Relaxed crystal structures

AlSb3 (P3m1), relaxed in r2SCAN+rVV10:
{"group": "P3m1", "cell": {"a": 4.353, "c": 7.413}, "sites": [["Sb", "1a", 0, 0, 0], ["Al", "1b", "1/3", "2/3", 0.1211], ["Sb", "1b", "1/3", "2/3", 0.485], ["Sb", "1c", "2/3", "1/3", 0.6814]]}

Al7Sb9 (R3m), relaxed in r2SCAN+rVV10:
{"group": "R3m", "cell": {"a": 8.72, "c": 21.535}, "sites": [["Sb", "3a", 0, 0, 0.926], ["Sb", "3a", 0, 0, 0.1025], ["Sb", "9b", 0.1825, 0.8175, 0.9578], ["Al", "3a", 0, 0, 0.5005], ["Al", "9b", 0.8494, 0.1506, 0.1648], ["Al", "9b", 0.5044, 0.4956, 0.008], ["Sb", "3a", 0, 0, 0.6263], ["Sb", "9b", 0.1693, 0.8307, 0.4651]]}

AlSb (Pnnm), relaxed in r2SCAN+rVV10:
{"group": "Pnnm", "cell": {"a": 6.199, "b": 8.814, "c": 4.369}, "sites": [["Al", "4g", 0.1285, 0.114, 0], ["Sb", "4g", 0.8787, 0.3637, 0]]}

AlSb (Pa-3), relaxed in r2SCAN+rVV10:
{"group": "Pa-3", "cell": {"a": 7.532}, "sites": [["Sb", "8c", 0.1424, 0.1424, 0.1424], ["Al", "8c", 0.3443, 0.3443, 0.3443]]}

AlSb (Pm-3n), relaxed in r2SCAN:
{"group": "Pm-3n", "cell": {"a": 7.608}, "sites": [["Al", "6c", 0.25, 0, 0.5], ["Sb", "6d", 0.25, 0.5, 0]]}

InSb (Pbam), relaxed in r2SCAN+rVV10:
{"group": "Pbam", "cell": {"a": 16.04, "b": 7.629, "c": 4.611}, "sites": [["In", "4g", 0.0977, 0.1548, 0], ["Sb", "4g", 0.0784, 0.7843, 0], ["Sb", "4h", 0.1747, 0.2915, 0.5], ["In", "4h", 0.1601, 0.6611, 0.5]]}
